Relaxed point defects in SiGe4Sn12 (Fd-3m)

Each is one defect in a periodic cell, named by the atoms that it adds and removes. Nearby atoms may have rearranged, and its site needn't be the most stable one. Unless it was free, the lattice is the bulk crystal's, which may come from another functional.

One interstitial Sn atom (Ge32Si8Sn97, charge +2), relaxed in r2SCAN:
137
Lattice="0 0 16.9335 0 -16.9335 0 16.9335 0 0" pbc="T T T"
Ge 3.543 -16.252 0.685
Ge 0.681 -13.386 0.686
Ge 12.008 -7.784 0.685
Ge 9.149 -4.92 0.685
Sn 6.133 -15.808 1.136
Sn 15.02 -13.823 1.124
Sn 1.119 -10.795 1.137
Sn 11.559 -10.373 1.129
Sn 14.598 -7.337 1.128
Sn 6.559 -5.355 1.133
Sn 9.593 -2.328 1.124
Sn 3.112 -1.911 1.138
Sn 7.34 -11.578 1.91
Sn 5.362 -9.612 1.947
Sn 15.801 -3.106 1.902
Sn 13.829 -1.132 1.903
Si 2.112 -14.821 2.115
Si 10.583 -6.352 2.117
Sn 13.819 -11.568 2.32
Sn 15.791 -9.592 2.323
Sn 5.365 -3.098 2.338
Sn 7.341 -1.13 2.324
Sn 15.022 -15.802 3.096
Sn 6.131 -13.83 3.101
Sn 3.092 -10.807 3.11
Sn 9.591 -10.371 3.1
Sn 6.563 -7.34 3.102
Sn 14.598 -5.362 3.098
Sn 11.568 -2.328 3.1
Sn 1.125 -1.907 3.098
Ge 0.677 -16.251 3.543
Ge 3.544 -13.394 3.548
Ge 9.151 -7.783 3.547
Ge 12.01 -4.917 3.545
Ge 13.384 -12.015 4.911
Ge 16.243 -9.153 4.913
Ge 4.916 -3.546 4.922
Ge 7.781 -0.683 4.916
Sn 10.794 -11.574 5.347
Sn 7.338 -15.025 5.352
Sn 13.824 -14.606 5.356
Sn 1.898 -9.595 5.359
Sn 15.797 -6.562 5.351
Sn 5.361 -6.134 5.353
Sn 2.325 -3.1 5.354
Sn 10.369 -1.127 5.359
Sn 1.122 -15.809 6.134
Sn 3.099 -13.837 6.138
Sn 9.595 -7.341 6.137
Sn 11.566 -5.362 6.136
Si 14.815 -10.585 6.346
Si 6.349 -2.113 6.351
Sn 9.594 -13.824 6.549
Sn 3.094 -7.328 6.537
Sn 1.119 -5.356 6.543
Sn 11.563 -15.8 6.552
Sn 5.365 -15.029 7.325
Sn 15.798 -14.609 7.333
Sn 1.901 -11.576 7.331
Sn 10.794 -9.601 7.32
Sn 13.826 -6.563 7.327
Sn 7.338 -6.133 7.327
Sn 10.369 -3.102 7.335
Sn 2.325 -1.129 7.327
Ge 16.246 -12.019 7.777
Ge 13.384 -9.155 7.777
Ge 7.78 -3.546 7.784
Ge 4.916 -0.685 7.778
Ge 12.011 -16.25 9.145
Ge 9.154 -13.39 9.144
Ge 3.525 -7.781 9.132
Ge 0.664 -4.911 9.13
Sn 14.603 -15.802 9.591
Sn 6.565 -13.838 9.584
Sn 9.608 -10.801 9.581
Sn 3.088 -10.37 9.588
Sn 6.116 -7.334 9.568
Sn 15.012 -5.361 9.587
Sn 1.112 -2.319 9.576
Sn 11.562 -1.907 9.594
Sn 15.801 -11.58 10.367
Sn 13.832 -9.603 10.368
Sn 7.345 -3.095 10.377
Sn 5.365 -1.131 10.369
Si 10.583 -14.822 10.578
Si 2.086 -6.354 10.553
Sn 7.315 -9.605 10.714
Sn 5.345 -11.585 10.77
Sn 13.823 -3.101 10.789
Sn 15.796 -1.124 10.79
Sn 6.065 -5.338 11.51
Sn 6.565 -15.81 11.565
Sn 14.606 -13.835 11.569
Sn 11.578 -10.808 11.561
Sn 1.119 -10.37 11.563
Sn 15.005 -7.335 11.565
Sn 3.085 -2.296 11.554
Sn 9.6 -1.909 11.58
Ge 9.152 -16.251 12.013
Ge 12.015 -13.395 12.013
Ge 0.665 -7.784 11.993
Ge 3.497 -4.894 11.967
Ge 4.887 -12.061 13.344
Ge 7.802 -9.177 13.358
Ge 13.387 -3.552 13.38
Ge 16.246 -0.684 13.381
Sn 15.802 -15.028 13.827
Sn 5.367 -14.638 13.834
Sn 2.317 -11.581 13.814
Sn 10.405 -9.608 13.828
Sn 7.328 -6.509 13.771
Sn 13.815 -6.139 13.829
Sn 10.803 -3.102 13.827
Sn 1.9 -1.125 13.831
Sn 3.027 -5.334 14.535
Sn 9.602 -15.816 14.603
Sn 11.571 -13.836 14.603
Sn 1.088 -7.335 14.585
Si 6.339 -10.648 14.804
Si 14.814 -2.115 14.814
Sn 3.094 -15.802 15.032
Sn 1.123 -13.829 15.033
Sn 11.558 -7.335 15.03
Sn 9.596 -5.35 15.027
Sn 13.831 -15.026 15.801
Sn 7.342 -14.639 15.811
Sn 10.381 -11.58 15.807
Sn 2.245 -9.602 15.78
Sn 5.286 -6.498 15.8
Sn 15.784 -6.131 15.81
Sn 1.906 -3.088 15.817
Sn 10.794 -1.139 15.805
Sn 7.698 -8.384 16.218
Ge 16.248 -3.544 16.246
Ge 13.385 -0.685 16.246
Ge 7.793 -12.042 16.256
Ge 4.887 -9.185 16.272

One interstitial Ge atom (Ge33Si8Sn96, charge +2), relaxed in r2SCAN:
137
Lattice="0 0 16.9335 0 -16.9335 0 16.9335 0 0" pbc="T T T"
Ge 3.545 -16.249 0.686
Ge 0.683 -13.389 0.689
Ge 12.015 -7.787 0.692
Ge 9.157 -4.914 0.689
Sn 6.136 -15.814 1.142
Sn 15.025 -13.835 1.133
Sn 1.124 -10.799 1.149
Sn 11.579 -10.379 1.145
Sn 14.602 -7.338 1.143
Sn 9.602 -2.321 1.133
Sn 6.572 -5.351 1.16
Sn 3.095 -1.9 1.151
Sn 7.358 -11.596 1.931
Sn 15.796 -3.105 1.911
Sn 13.829 -1.13 1.911
Sn 5.379 -9.63 1.989
Si 2.113 -14.823 2.119
Si 10.585 -6.354 2.118
Sn 13.833 -11.579 2.334
Sn 15.797 -9.594 2.333
Sn 5.354 -3.089 2.343
Sn 7.344 -1.129 2.335
Sn 15.022 -15.809 3.108
Sn 6.135 -13.846 3.117
Sn 3.094 -10.813 3.131
Sn 9.608 -10.377 3.116
Sn 6.569 -7.341 3.122
Sn 14.6 -5.361 3.108
Sn 11.575 -2.326 3.108
Sn 1.113 -1.906 3.113
Ge 9.158 -7.788 3.549
Ge 12.012 -4.918 3.546
Ge 0.676 -16.249 3.551
Ge 3.547 -13.401 3.555
Ge 13.389 -12.023 4.921
Ge 16.244 -9.153 4.921
Ge 4.912 -3.549 4.928
Ge 7.787 -0.688 4.924
Sn 7.343 -15.035 5.371
Sn 13.829 -14.613 5.364
Sn 10.803 -11.578 5.368
Sn 1.894 -9.599 5.375
Sn 15.799 -6.564 5.361
Sn 5.351 -6.139 5.367
Sn 2.322 -3.104 5.364
Sn 10.377 -1.128 5.363
Sn 1.12 -15.81 6.14
Sn 3.099 -13.842 6.144
Sn 9.608 -7.341 6.135
Sn 11.577 -5.361 6.136
Si 14.816 -10.588 6.349
Si 6.349 -2.117 6.352
Sn 3.087 -7.334 6.549
Sn 11.573 -15.806 6.555
Sn 9.602 -13.834 6.561
Sn 1.118 -5.36 6.551
Sn 5.361 -15.031 7.331
Sn 15.803 -14.613 7.337
Sn 1.899 -11.586 7.334
Sn 10.799 -9.597 7.329
Sn 13.829 -6.562 7.33
Sn 7.348 -6.137 7.318
Sn 10.378 -3.106 7.332
Sn 2.321 -1.13 7.33
Ge 16.245 -12.024 7.776
Ge 13.388 -9.154 7.777
Ge 7.786 -3.549 7.778
Ge 4.913 -0.688 7.775
Ge 12.018 -16.25 9.145
Ge 3.526 -7.79 9.137
Ge 0.667 -4.914 9.134
Ge 9.156 -13.389 9.15
Sn 14.608 -15.806 9.59
Sn 6.567 -13.841 9.583
Sn 9.617 -10.801 9.591
Sn 3.086 -10.378 9.584
Sn 6.12 -7.343 9.55
Sn 15.016 -5.359 9.581
Sn 1.109 -2.323 9.574
Sn 11.579 -1.908 9.582
Sn 15.8 -11.585 10.362
Sn 13.842 -9.602 10.362
Sn 7.352 -3.081 10.366
Sn 5.359 -1.128 10.365
Si 10.586 -14.824 10.579
Si 2.089 -6.358 10.553
Sn 7.307 -9.611 10.714
Sn 5.339 -11.595 10.768
Sn 13.829 -3.104 10.785
Sn 15.799 -1.127 10.786
Sn 6.06 -5.342 11.487
Sn 3.081 -2.295 11.547
Sn 6.563 -15.81 11.565
Sn 14.609 -13.841 11.564
Sn 11.599 -10.814 11.56
Sn 1.115 -10.377 11.553
Sn 15.016 -7.337 11.553
Sn 9.615 -1.9 11.562
Ge 9.151 -16.25 12.011
Ge 12.022 -13.402 12.013
Ge 0.669 -7.791 11.988
Ge 3.497 -4.894 11.963
Ge 4.884 -12.056 13.347
Ge 7.856 -9.207 13.354
Ge 13.394 -3.55 13.377
Ge 16.244 -0.688 13.378
Sn 15.801 -15.034 13.824
Sn 5.371 -14.637 13.838
Sn 2.307 -11.595 13.808
Sn 10.456 -9.628 13.846
Sn 7.366 -6.495 13.764
Sn 13.831 -6.139 13.818
Sn 10.812 -3.091 13.82
Sn 1.898 -1.123 13.824
Sn 3.016 -5.34 14.528
Sn 9.609 -15.82 14.601
Sn 11.588 -13.849 14.603
Sn 1.074 -7.342 14.582
Si 6.364 -10.686 14.831
Si 14.818 -2.118 14.816
Sn 3.097 -15.805 15.03
Sn 1.118 -13.841 15.035
Sn 11.588 -7.339 15.035
Sn 9.63 -5.351 15.038
Sn 13.842 -15.034 15.806
Sn 7.35 -14.651 15.814
Sn 10.407 -11.599 15.825
Sn 2.236 -9.61 15.768
Sn 5.291 -6.487 15.83
Sn 15.78 -6.134 15.816
Sn 1.901 -3.079 15.821
Sn 10.803 -1.135 15.807
Ge 7.404 -8.415 15.903
Ge 7.819 -12.065 16.279
Ge 4.874 -9.215 16.322
Ge 16.247 -3.547 16.253
Ge 13.392 -0.689 16.251
